Relaxed structures from a DFT study of interstitial H near the interface of Si3N4 on the polar faces of GaN

They can include metastable forms and reference structures, such as a clean host or a free molecule. Learned potentials proposed many of the starting structures, and made any amorphous part.

A periodic cell (Ga75H22N146Si50, charge -1), relaxed in r2SCAN:
293
Lattice="11.4786 0 0 -0.4415 11.4701 0 -0.2932 -0.2245 23.9293" pbc="T T T"
H 7.225 10.345 0.027
N 10.123 1.25 0.447
N 0.022 6.645 0.547
N 9.177 4.418 0.692
N 6.977 1.987 0.831
N 0.75 3.586 0.842
N 6.12 4.997 0.768
N 2.144 8.883 0.849
N 10.498 9.625 0.795
N 4.328 11.092 0.763
N 3.873 2.781 0.915
N 3.04 5.811 0.877
N 8.281 7.363 0.925
N 5.25 8.09 0.897
N 7.408 10.422 1.018
N 1.539 0.423 1.17
Ga 8.716 2.515 1.255
Ga 9.221 10.989 1.326
Ga 3.326 0.914 1.386
Ga 0.314 1.738 1.42
Ga 5.682 3.202 1.437
Ga 10.944 4.894 1.422
Ga 4.743 6.273 1.411
Ga 1.77 7.052 1.377
Ga 10.106 7.835 1.352
Ga 6.514 0.291 1.461
Ga 2.588 4.108 1.457
Ga 7.826 5.569 1.454
Ga 3.906 9.362 1.485
Ga 0.779 10.138 1.453
Ga 6.982 8.633 1.554
N 8.778 2.519 3.284
N 10.95 4.856 3.346
N 10.083 7.853 3.318
N 9.208 10.952 3.312
N 6.522 0.206 3.416
N 3.47 0.953 3.399
N 0.306 1.796 3.397
N 5.648 3.277 3.402
N 2.553 4.018 3.415
N 7.86 5.56 3.381
N 4.805 6.329 3.39
N 1.68 7.096 3.366
N 3.896 9.374 3.412
N 0.788 10.086 3.421
N 6.99 8.624 3.463
Ga 1.66 0.463 3.91
Ga 10.063 1.253 4.019
Ga 6.997 2.008 3.966
Ga 3.883 2.735 4.013
Ga 0.79 3.543 4.019
Ga 9.197 4.28 3.983
Ga 6.09 5.043 4.028
Ga 3.015 5.813 3.982
Ga -0.067 6.618 4.022
Ga 8.333 7.341 4.016
Ga 2.118 8.86 4.042
Ga 10.503 9.648 4
Ga 7.442 10.438 4.009
Ga 5.216 8.096 4.053
Ga 4.323 11.173 4.052
N 1.672 0.465 5.938
N 6.998 1.994 5.943
N 9.205 4.285 5.941
N 10.074 1.23 5.981
N 3.889 2.751 5.979
N 0.8 3.529 5.976
N 6.106 5.044 5.973
N 3.014 5.815 5.955
N -0.077 6.593 5.973
N 8.332 7.351 5.962
N 5.218 8.104 5.994
N 2.126 8.879 5.99
N 10.508 9.653 5.958
N 7.442 10.421 5.966
N 4.333 11.165 6.005
Ga 6.546 0.216 6.599
Ga 3.425 0.971 6.604
Ga 0.375 1.736 6.612
Ga 8.75 2.503 6.594
Ga 5.658 3.25 6.587
Ga 2.571 4.032 6.601
Ga 10.968 4.8 6.599
Ga 7.874 5.561 6.567
Ga 4.775 6.31 6.6
Ga 1.704 7.091 6.599
Ga 10.091 7.884 6.609
Ga 6.994 8.632 6.577
Ga 3.889 9.38 6.616
Ga 0.8 10.167 6.607
Ga 9.2 10.918 6.622
N 8.752 2.505 8.548
N 5.66 3.242 8.545
N 7.874 5.571 8.506
N 1.711 7.092 8.543
N 6.992 8.632 8.524
N 6.541 0.199 8.565
N 3.437 0.971 8.571
N 0.383 1.733 8.596
N 2.573 4.025 8.563
N 10.984 4.797 8.553
N 4.783 6.295 8.551
N 10.102 7.908 8.56
N 3.888 9.362 8.557
N 0.81 10.154 8.59
N 9.206 10.914 8.582
Ga 9.198 4.307 9.133
Ga -0.059 6.606 9.143
Ga 8.328 7.359 9.125
Ga 5.229 8.088 9.142
Ga 10.082 1.234 9.194
Ga 6.986 1.984 9.187
Ga 3.891 2.752 9.211
Ga 0.828 3.517 9.238
Ga 6.122 5.021 9.155
Ga 3.008 5.805 9.199
Ga 2.128 8.866 9.219
Ga 7.436 10.402 9.191
Ga 4.31 11.149 9.173
Ga 1.701 0.447 9.279
Ga 10.542 9.685 9.284
N 8.344 7.377 11.04
N 10.062 1.245 11.136
N 9.196 4.343 11.057
N 6.141 4.986 11.107
N 3.004 5.804 11.144
N -0.06 6.636 11.062
N 5.246 8.051 11.078
N 4.274 11.097 11.111
N 6.992 1.962 11.156
N 3.894 2.757 11.168
N 0.826 3.528 11.239
N 2.145 8.834 11.179
N 7.428 10.396 11.159
N 1.715 0.429 11.265
N 10.554 9.744 11.32
Ga 6.474 0.157 11.713
Ga 8.772 2.566 11.696
Ga 10.96 4.868 11.654
Ga 7.869 5.623 11.719
Ga 4.796 6.254 11.7
Ga 10.092 7.899 11.733
Ga 6.999 8.589 11.704
Ga 5.665 3.218 11.771
Ga 1.676 7.053 11.816
Ga 3.931 9.286 11.751
Ga 3.487 0.966 11.863
Ga 0.349 1.712 11.852
Ga 2.603 4.053 11.919
Ga 9.127 11.002 11.867
Ga 0.93 10.104 12.01
H 3.756 1.115 13.441
H 0.205 1.518 13.388
N 6.107 -0.011 13.544
N 8.952 2.946 13.548
N 10.799 5.194 13.587
N 8.087 5.769 13.636
N 5.017 6.099 13.592
N 10.004 7.813 13.63
N 6.992 8.275 13.592
N 1.408 7.117 13.739
N 4.066 8.674 13.742
N 2.957 4.27 13.791
N 9.035 -0.017 13.927
N 5.586 3.128 13.858
H -0.009 4.529 14.004
N 1.577 9.802 13.956
H 6.558 3.377 14.076
Si 9.156 4.566 14.083
H 4.268 9.61 14.128
Si 8.409 7.412 14.151
Si 5.503 7.603 14.192
Si 4.562 4.644 14.344
Si -0.211 6.829 14.266
H 0.456 2.65 14.448
Si 2.392 8.323 14.483
H 9.332 10.955 14.475
Si 5.607 1.32 14.576
Si 6.967 11.163 14.612
Si 8.846 1.704 14.705
N 0.56 3.39 15.146
Si 0.906 10.585 15.249
N 7.267 1.363 15.268
Si 2.185 3.896 15.261
N 1.531 0.793 15.489
N 9.213 4.317 15.749
N 10.682 10.63 15.673
N 3.381 2.727 15.833
N 4.666 0.446 15.898
N 10.11 1.824 15.897
N 5.705 7.633 15.9
N 8.479 7.845 15.856
N 6.599 10.161 15.917
N -0.377 6.778 16.014
N 4.719 4.829 16.069
Si 10.624 3.447 16.174
N 2.811 8.02 16.169
Si -0.091 0.792 16.274
Si 3.03 1.165 16.267
H 9.054 5.104 16.364
N 1.962 5.246 16.386
Si 7.048 8.576 16.437
Si 9.816 7.572 16.901
Si 4.387 7.909 16.898
N 1.303 10.015 16.891
Si 5.287 10.855 16.922
Si 4.559 3.337 16.962
H 6.465 2.072 17.052
Si 3.459 5.385 17.191
Si 0.515 5.741 17.153
Si -0.35 10.187 17.296
N 4.261 9.559 17.507
N 11.089 4.197 17.611
Si 2.527 9.156 17.605
N 5.724 2.365 17.693
H 6.834 6.025 17.842
N 2.583 1.341 17.906
N 10.318 8.904 17.936
N -0.129 0.308 17.995
N 9.417 6.418 18.091
N 4.081 6.679 18.098
N 7.098 8.757 18.143
N 6.865 0.118 18.16
N 3.513 3.994 18.175
H 2.03 0.606 18.319
N 0.626 6.741 18.584
H 8.704 2.144 18.759
Si 7.947 5.973 18.803
Si 2.717 2.712 18.918
Si 7.381 10.356 18.873
Si 5.886 1.28 19.141
N 9.66 2.197 19.098
Si 10.075 3.877 19.052
N 2.131 8.842 19.339
Si 10.371 0.675 19.411
N 8.375 4.415 19.354
Si 10.593 6.495 19.377
N 8.995 10.661 19.487
Si 10.129 9.287 19.642
Si 6.522 8.11 19.71
Si 4.3 6.238 19.829
N 4.978 -0.157 19.878
Si 1.626 7.259 19.944
N 3.946 2.232 19.991
N 1.378 3.02 19.974
N 10.964 4.957 20.071
N 5.433 4.855 20.181
N 7.518 6.85 20.245
N 2.583 5.85 20.275
N 9.921 7.76 20.314
N 4.916 7.896 20.26
N 6.671 9.732 20.31
N 6.455 2.442 20.368
Si 7.119 4.018 20.447
N 2.191 0.323 20.554
Si 1.164 4.639 20.629
N -0.001 9.892 20.58
Si 1.751 10.063 20.596
Si 3.856 0.713 20.759
Si 4.919 3.304 20.812
Si 4.797 9.699 20.794
N 10.995 0.931 21.116
Si 1.141 1.592 21.054
H -0.367 10.705 21.095
Si 8.715 7.359 21.47
H 0.181 8.227 21.518
N 0.718 7.361 21.561
N 3.157 9.859 21.693
Si 7.282 10.069 21.912
N 8.374 0.268 22.131
N 7.35 4.3 22.185
N 4.428 0.979 22.328
N 0.779 4.826 22.331
N 8.243 8.736 22.32
H 7.554 0.822 22.41
N 4.473 3.573 22.438
N 9.555 6.015 22.358
N 5.563 10.081 22.397
Si 9.8 1.262 22.496
N 1.627 2.289 22.527
N 10.107 3.032 22.518
H 5.443 6.082 22.562
Si -0.156 6.232 22.652
Si 8.954 4.391 22.841
Si 5.728 4.68 22.944
Si 4.117 10.84 22.936
Si 0.376 3.343 23.043
Si 3.403 2.143 23.146
H 2.74 0.782 23.61
H 10.144 9.384 23.703
H 7.938 7.293 23.843
H 4.997 7.922 23.806
H 1.896 8.666 23.756

A periodic cell (Ga75H22N146Si50, charge -1), relaxed in r2SCAN:
293
Lattice="11.4786 0 0 -0.4415 11.4701 0 -0.2932 -0.2245 23.9293" pbc="T T T"
H 7.229 10.408 0.045
N 10.178 1.251 0.451
N 0.039 6.65 0.545
N 9.195 4.437 0.69
N 7.032 2.018 0.83
N 3.84 2.729 0.847
N 0.77 3.588 0.836
N 6.131 5.006 0.775
N 10.549 9.664 0.807
N 1.721 0.45 0.905
N 3.059 5.805 0.886
N 8.31 7.388 0.935
N 5.272 8.114 0.924
N 4.417 11.211 0.948
N 2.128 8.867 0.96
N 7.433 10.448 1.033
Ga 8.769 2.538 1.261
Ga 10.143 7.863 1.349
Ga 9.244 11.002 1.326
Ga 0.426 1.7 1.363
Ga 5.695 3.194 1.411
Ga 10.962 4.9 1.416
Ga 4.758 6.298 1.419
Ga 1.778 7.039 1.41
Ga 6.577 0.343 1.523
Ga 3.417 0.929 1.507
Ga 2.598 4.102 1.456
Ga 7.848 5.589 1.456
Ga 3.926 9.413 1.489
Ga 0.837 10.215 1.45
Ga 7.006 8.657 1.562
N 8.816 2.533 3.289
N 10.978 4.857 3.343
N 10.115 7.869 3.32
N 9.235 10.961 3.314
N 0.365 1.767 3.351
N 5.662 3.283 3.383
N 2.58 4.023 3.412
N 7.884 5.573 3.383
N 4.823 6.341 3.397
N 1.697 7.103 3.392
N 3.92 9.39 3.441
N 0.817 10.151 3.416
N 6.571 0.235 3.472
N 3.482 0.978 3.461
N 7.014 8.642 3.474
Ga 1.69 0.48 4.01
Ga 10.104 1.261 4.003
Ga 7.031 2.035 3.985
Ga 3.91 2.762 4.046
Ga 0.813 3.533 4
Ga 9.223 4.295 3.985
Ga 6.11 5.054 4.021
Ga 3.035 5.823 3.992
Ga -0.049 6.622 4.03
Ga 8.357 7.359 4.016
Ga 2.137 8.884 4.035
Ga 10.535 9.667 3.995
Ga 7.476 10.45 4.03
Ga 5.236 8.111 4.06
Ga 4.363 11.181 4.069
N 9.223 4.295 5.941
N 1.692 0.477 5.985
N 10.1 1.241 5.971
N 7.017 2.015 5.957
N 3.909 2.766 5.998
N 0.816 3.529 5.962
N 6.122 5.052 5.968
N 3.029 5.82 5.96
N -0.063 6.599 5.977
N 8.35 7.361 5.963
N 5.236 8.112 6.001
N 2.136 8.892 5.989
N 10.532 9.663 5.956
N 7.466 10.429 5.983
N 4.352 11.179 6.02
Ga 6.569 0.228 6.605
Ga 3.454 0.984 6.628
Ga 0.386 1.751 6.634
Ga 8.773 2.513 6.595
Ga 5.679 3.266 6.603
Ga 2.582 4.041 6.609
Ga 10.986 4.805 6.597
Ga 7.89 5.571 6.565
Ga 4.791 6.317 6.602
Ga 1.719 7.101 6.597
Ga 10.106 7.893 6.61
Ga 7.011 8.639 6.583
Ga 3.903 9.388 6.616
Ga 0.815 10.168 6.628
Ga 9.224 10.929 6.624
N 8.764 2.509 8.548
N 10.996 4.8 8.549
N 7.883 5.577 8.504
N 1.72 7.098 8.54
N 7.001 8.637 8.528
N 6.553 0.207 8.569
N 3.449 0.98 8.586
N 0.392 1.741 8.607
N 5.67 3.25 8.554
N 2.579 4.03 8.568
N 4.792 6.299 8.551
N 10.112 7.916 8.559
N 3.897 9.368 8.557
N 0.82 10.16 8.602
N 9.22 10.921 8.583
Ga 9.208 4.312 9.13
Ga -0.051 6.611 9.139
Ga 8.337 7.364 9.124
Ga 5.237 8.092 9.142
Ga 10.09 1.238 9.202
Ga 6.996 1.99 9.192
Ga 3.9 2.763 9.224
Ga 0.836 3.525 9.248
Ga 6.132 5.029 9.16
Ga 3.016 5.811 9.201
Ga 2.139 8.869 9.221
Ga 7.447 10.408 9.191
Ga 4.322 11.153 9.176
Ga 1.711 0.455 9.287
Ga 10.55 9.691 9.291
N 8.346 7.381 11.037
N 10.064 1.246 11.14
N 9.198 4.344 11.051
N 6.142 4.99 11.109
N 3.004 5.805 11.146
N -0.061 6.638 11.057
N 5.245 8.049 11.076
N 4.276 11.099 11.111
N 6.992 1.966 11.158
N 3.896 2.764 11.178
N 0.827 3.531 11.244
N 2.148 8.835 11.175
N 7.43 10.397 11.158
N 1.719 0.435 11.27
N 10.555 9.748 11.321
Ga 6.476 0.159 11.713
Ga 8.773 2.567 11.693
Ga 10.959 4.87 11.653
Ga 7.871 5.626 11.713
Ga 4.796 6.254 11.706
Ga 10.092 7.902 11.732
Ga 6.997 8.59 11.701
Ga 3.933 9.287 11.749
Ga 5.669 3.223 11.782
Ga 1.673 7.054 11.81
Ga 3.492 0.97 11.865
Ga 0.35 1.715 11.856
Ga 2.601 4.057 11.93
Ga 9.125 11.003 11.875
Ga 0.932 10.107 12.005
H 3.772 1.122 13.447
H 0.203 1.519 13.391
N 6.094 -0.019 13.539
N 8.941 2.944 13.543
N 10.788 5.19 13.581
N 8.077 5.767 13.626
N 5.004 6.091 13.599
N 9.993 7.81 13.625
N 6.977 8.269 13.584
N 1.394 7.121 13.728
N 4.058 8.674 13.731
N 2.94 4.27 13.803
N 9.019 -0.018 13.922
N 5.574 3.129 13.862
N 1.57 9.812 13.932
H -0.021 4.525 14.004
H 6.543 3.377 14.092
Si 9.143 4.564 14.076
Si 8.395 7.409 14.141
H 4.263 9.609 14.12
Si 5.49 7.598 14.19
Si -0.223 6.824 14.259
H 0.436 2.654 14.447
Si 4.546 4.64 14.361
Si 2.382 8.327 14.462
H 9.321 10.96 14.478
Si 5.584 1.313 14.568
Si 6.951 11.158 14.609
Si 8.826 1.702 14.698
N 0.54 3.391 15.149
Si 0.886 10.601 15.217
N 7.248 1.359 15.262
Si 2.169 3.885 15.273
N 1.516 0.805 15.486
N 10.66 10.642 15.639
N 9.187 4.311 15.741
N 3.372 2.721 15.837
N 8.459 7.839 15.842
N 4.651 0.441 15.896
N 10.086 1.821 15.893
N 5.688 7.625 15.897
N 6.577 10.148 15.906
N -0.398 6.754 16.002
N 4.7 4.814 16.088
N 2.803 8.013 16.138
Si 10.596 3.441 16.168
Si -0.109 0.795 16.267
Si 3.015 1.163 16.275
H 9.027 5.096 16.36
N 1.945 5.219 16.414
Si 7.03 8.568 16.434
N 1.276 10.013 16.836
Si 9.795 7.555 16.881
Si 4.37 7.894 16.897
Si 5.268 10.846 16.915
H 6.446 2.051 17.029
Si 4.546 3.316 16.979
Si 0.481 5.711 17.15
Si 3.44 5.35 17.223
Si -0.375 10.177 17.26
Si 2.488 9.132 17.534
N 4.233 9.553 17.506
N 11.047 4.182 17.609
N 5.733 2.36 17.694
H 6.784 6.025 17.837
N 2.6 1.341 17.917
N 10.292 8.893 17.899
N -0.157 0.292 17.975
N 6.884 0.109 18.13
N 9.373 6.412 18.07
N 4.054 6.668 18.092
N 7.079 8.743 18.141
N 3.516 3.954 18.211
H 2.079 0.592 18.345
H 8.742 2.107 18.601
N 0.567 6.689 18.576
Si 7.906 5.972 18.787
Si 7.37 10.341 18.858
Si 2.701 2.683 18.984
Si 5.965 1.288 19.133
N 9.627 2.178 19.098
Si 10.037 3.86 19.053
N 2.01 8.798 19.2
N 8.336 4.412 19.332
Si 10.355 0.661 19.405
Si 10.535 6.477 19.364
N 8.97 10.651 19.472
Si 10.083 9.271 19.599
Si 6.486 8.1 19.717
Si 4.271 6.262 19.828
N 5.06 0.012 19.906
N 1.283 3.034 19.947
Si 1.579 7.249 19.898
N 10.895 4.95 20.082
N 3.772 2.23 20.214
N 5.399 4.867 20.19
N 2.546 5.851 20.248
N 7.489 6.837 20.243
N 9.878 7.753 20.294
N 4.887 7.897 20.251
N 6.646 9.735 20.299
N 2.067 0.344 20.409
N 6.416 2.477 20.358
Si 7.089 4.052 20.442
Si 1.673 10.085 20.383
N -0.054 9.876 20.51
Si 1.11 4.646 20.599
Si 4.8 9.811 20.725
Si 3.743 0.548 20.835
Si 4.885 3.3 20.773
Si 1.111 1.606 21.03
N 10.964 0.934 21.122
H -0.398 10.674 21.058
N 3.145 10.061 21.256
N 0.697 7.371 21.535
Si 8.685 7.363 21.465
H 0.166 8.241 21.491
Si 7.225 10.074 21.923
N 8.357 0.267 22.159
N 7.36 4.313 22.182
N 0.769 4.831 22.315
N 8.19 8.731 22.318
N 4.548 3.557 22.444
N 9.55 6.033 22.365
N 5.506 10.145 22.373
N 3.98 0.804 22.538
H 7.55 0.813 22.485
Si 9.794 1.257 22.492
N 1.651 2.281 22.534
N 10.112 3.036 22.524
H 5.436 6.085 22.561
Si -0.158 6.247 22.642
Si 8.968 4.404 22.837
Si 3.425 2.329 23.048
Si 0.38 3.351 23.039
Si 5.773 4.7 22.951
Si 4.014 10.691 23.096
H 3.324 9.412 23.365
H 10.214 9.435 23.714
H 5.002 7.957 23.833
H 7.962 7.329 23.853
H 1.881 8.656 23.87

A periodic cell (Ga75H22N146Si50, charge -1), relaxed in r2SCAN:
293
Lattice="11.4786 0 0 -0.4415 11.4701 0 -0.2932 -0.2245 23.9293" pbc="T T T"
H 7.287 10.326 0.036
Ga 0.881 10.234 0.324
N 10.168 1.244 0.456
N 0.041 6.64 0.553
N 10.489 9.634 0.618
N 9.19 4.415 0.697
N 2.235 8.818 0.697
N 7.001 1.973 0.811
N 6.141 4.989 0.778
N 4.319 11.095 0.799
N 1.69 0.458 0.948
N 3.846 2.716 0.862
N 0.766 3.58 0.855
N 3.062 5.788 0.881
N 8.33 7.372 0.946
N 5.276 8.092 0.914
N 7.447 10.419 1.028
Ga 8.747 2.505 1.266
Ga 9.283 10.972 1.339
Ga 0.401 1.685 1.395
Ga 5.698 3.177 1.425
Ga 10.959 4.893 1.433
Ga 4.758 6.275 1.426
Ga 1.79 7.06 1.381
Ga 10.176 7.886 1.365
Ga 6.547 0.276 1.464
Ga 3.383 0.888 1.495
Ga 2.591 4.095 1.48
Ga 7.859 5.579 1.472
Ga 3.897 9.347 1.509
Ga 7.013 8.629 1.568
N 8.804 2.514 3.284
N 10.117 7.863 3.318
N 9.235 10.947 3.309
N 6.545 0.203 3.417
N 3.492 0.962 3.432
N 0.36 1.764 3.36
N 5.664 3.271 3.385
N 2.579 4.013 3.424
N 10.975 4.848 3.353
N 7.884 5.561 3.392
N 4.825 6.326 3.397
N 1.705 7.1 3.36
N 3.918 9.371 3.424
N 0.828 10.13 3.447
N 7.013 8.623 3.474
Ga 1.679 0.415 3.952
Ga 10.105 1.243 4.003
Ga 7.02 2.003 3.97
Ga 3.906 2.742 4.042
Ga 0.811 3.52 4.012
Ga 9.22 4.278 3.99
Ga 6.111 5.04 4.029
Ga 3.03 5.822 3.99
Ga -0.04 6.623 4.021
Ga 8.368 7.351 4.02
Ga 2.102 8.9 4.016
Ga 10.586 9.671 3.969
Ga 7.475 10.436 4.013
Ga 5.235 8.096 4.063
Ga 4.349 11.161 4.067
N 7.013 1.994 5.944
N 9.22 4.282 5.945
N 1.696 0.479 5.977
N 10.097 1.231 5.971
N 3.91 2.753 5.995
N 0.814 3.523 5.97
N 6.121 5.04 5.973
N 3.028 5.811 5.959
N -0.06 6.592 5.974
N 8.35 7.35 5.966
N 5.236 8.102 6.001
N 2.148 8.871 5.996
N 10.519 9.652 5.963
N 7.459 10.423 5.969
N 4.35 11.165 6.015
Ga 6.564 0.213 6.605
Ga 3.445 0.971 6.625
Ga 0.391 1.736 6.627
Ga 8.77 2.498 6.593
Ga 5.679 3.25 6.6
Ga 2.583 4.031 6.607
Ga 10.986 4.8 6.597
Ga 7.89 5.561 6.568
Ga 4.789 6.308 6.604
Ga 1.72 7.095 6.602
Ga 10.109 7.89 6.609
Ga 7.012 8.632 6.58
Ga 3.899 9.374 6.62
Ga 0.816 10.161 6.593
Ga 9.223 10.915 6.619
N 8.761 2.501 8.55
N 7.882 5.57 8.509
N 7 8.631 8.529
N 6.551 0.198 8.572
N 3.451 0.972 8.59
N 0.39 1.734 8.611
N 5.67 3.241 8.555
N 2.58 4.023 8.571
N 10.994 4.795 8.554
N 4.791 6.292 8.556
N 1.719 7.089 8.55
N 10.111 7.906 8.565
N 3.898 9.361 8.566
N 0.82 10.154 8.595
N 9.215 10.915 8.586
Ga 9.207 4.305 9.132
Ga -0.051 6.605 9.146
Ga 8.337 7.359 9.127
Ga 5.237 8.086 9.146
Ga 10.09 1.232 9.202
Ga 6.995 1.982 9.194
Ga 3.9 2.754 9.223
Ga 0.835 3.518 9.247
Ga 6.13 5.022 9.161
Ga 3.015 5.804 9.206
Ga 2.134 8.866 9.222
Ga 7.446 10.401 9.194
Ga 4.321 11.146 9.181
Ga 1.709 0.444 9.284
Ga 10.553 9.685 9.282
N 8.343 7.378 11.044
N 10.064 1.243 11.146
N 9.197 4.34 11.058
N 6.141 4.986 11.114
N -0.061 6.635 11.069
N 5.244 8.046 11.085
N 4.277 11.094 11.121
N 6.992 1.96 11.166
N 3.896 2.76 11.182
N 0.828 3.529 11.249
N 3.005 5.803 11.155
N 2.144 8.834 11.187
N 7.429 10.393 11.166
N 1.72 0.43 11.278
N 10.556 9.744 11.327
Ga 6.476 0.153 11.722
Ga 8.773 2.563 11.701
Ga 10.959 4.867 11.657
Ga 7.871 5.622 11.717
Ga 4.796 6.251 11.711
Ga 10.09 7.9 11.736
Ga 6.995 8.586 11.709
Ga 5.669 3.219 11.782
Ga 1.674 7.053 11.823
Ga 3.929 9.282 11.755
Ga 3.493 0.967 11.868
Ga 0.352 1.712 11.86
Ga 2.602 4.053 11.931
Ga 9.127 10.998 11.871
Ga 0.929 10.105 12.017
H 0.206 1.522 13.398
H 3.792 1.127 13.455
N 6.096 -0.022 13.552
N 8.937 2.944 13.555
N 10.787 5.192 13.589
N 8.074 5.765 13.634
N 5.005 6.093 13.609
N 9.987 7.811 13.635
N 6.973 8.272 13.597
N 1.395 7.121 13.747
N 2.945 4.264 13.808
N 4.05 8.671 13.752
N 9.017 -0.015 13.941
N 5.573 3.129 13.872
H -0.021 4.528 14.009
N 1.566 9.808 13.972
H 6.544 3.374 14.1
Si 9.143 4.564 14.085
Si 8.389 7.407 14.149
H 4.256 9.608 14.133
Si 5.484 7.602 14.202
Si -0.226 6.827 14.267
Si 4.55 4.64 14.364
H 0.439 2.652 14.455
Si 2.376 8.327 14.495
H 9.318 10.959 14.488
Si 5.577 1.312 14.572
Si 6.951 11.163 14.626
Si 8.823 1.705 14.713
N 0.543 3.39 15.157
N 7.242 1.363 15.278
Si 2.168 3.893 15.275
Si 0.892 10.586 15.266
N 1.516 0.794 15.515
N 10.667 10.634 15.677
N 9.195 4.318 15.752
N 4.644 0.442 15.909
N 10.087 1.827 15.906
N 3.356 2.724 15.859
N 5.676 7.638 15.913
N 8.448 7.832 15.854
N 6.579 10.16 15.933
N -0.398 6.768 16.013
N 4.701 4.818 16.096
Si 10.604 3.448 16.178
N 2.79 8.031 16.184
Si -0.114 0.793 16.283
Si 3.011 1.162 16.294
H 9.035 5.105 16.366
N 1.947 5.242 16.404
Si 7.025 8.571 16.447
Si 9.788 7.559 16.887
Si 4.359 7.917 16.911
N 1.279 10.013 16.914
Si 5.258 10.852 16.926
Si 4.528 3.327 16.99
H 6.413 2.048 17.071
Si 3.44 5.379 17.214
Si 0.493 5.74 17.156
Si -0.375 10.188 17.305
N 4.238 9.566 17.542
N 11.067 4.194 17.618
Si 2.498 9.158 17.642
N 5.688 2.351 17.727
H 6.806 6.025 17.844
N 2.589 1.333 17.944
N 10.265 8.899 17.902
N -0.16 0.311 17.996
N 9.391 6.414 18.087
N 4.058 6.683 18.111
N 6.836 0.11 18.172
N 3.486 3.985 18.207
N 7.075 8.752 18.157
H 2.061 0.585 18.367
N 0.6 6.742 18.585
H 8.733 2.124 18.686
Si 7.923 5.972 18.801
Si 7.352 10.351 18.879
Si 2.668 2.713 18.955
N 9.644 2.189 19.131
Si 10.06 3.869 19.061
Si 5.901 1.266 19.162
N 8.352 4.409 19.347
Si 10.363 0.664 19.428
Si 10.565 6.498 19.373
N 2.117 8.835 19.374
N 8.955 10.663 19.484
Si 10.07 9.273 19.593
Si 6.497 8.109 19.727
Si 4.272 6.264 19.838
Si 1.6 7.26 19.946
N 4.98 -0.07 19.962
N 1.295 3.011 19.982
N 3.813 2.28 20.135
N 10.928 4.965 20.078
N 5.421 4.886 20.177
N 2.557 5.847 20.279
N 7.494 6.843 20.252
N 9.886 7.759 20.306
N 4.895 7.905 20.284
N 6.635 9.741 20.322
N 6.4 2.463 20.379
N -0.058 9.91 20.43
N 2.139 0.3 20.547
Si 7.113 4.026 20.451
Si 1.122 4.641 20.626
Si 1.68 10.041 20.672
Si 3.773 0.716 20.819
Si 4.892 3.352 20.773
Si 4.786 9.732 20.816
H -0.441 10.636 21.045
N 10.982 0.925 21.15
Si 1.126 1.579 21.08
Si 8.695 7.359 21.47
H 0.142 8.222 21.514
N 0.69 7.363 21.551
N 3.178 9.871 21.683
Si 7.265 10.092 21.92
N 8.371 0.279 22.159
N 7.366 4.296 22.186
N 0.772 4.829 22.332
N 8.212 8.74 22.312
N 4.519 3.626 22.431
N 9.55 6.025 22.368
N 5.55 10.147 22.417
H 7.573 0.808 22.53
N 4.084 0.931 22.493
Si 9.809 1.256 22.516
N 10.125 3.035 22.531
N 1.676 2.298 22.556
H 5.493 6.111 22.571
Si -0.159 6.24 22.665
H 0.753 9.997 22.655
Si 8.973 4.394 22.851
Si 5.788 4.717 22.961
Si 4.072 10.822 22.98
Si 3.43 2.393 23.074
Si 0.385 3.352 23.065
H 9.774 9.278 23.61
H 2.208 8.369 23.661
H 5.019 7.925 23.823
H 7.982 7.289 23.863
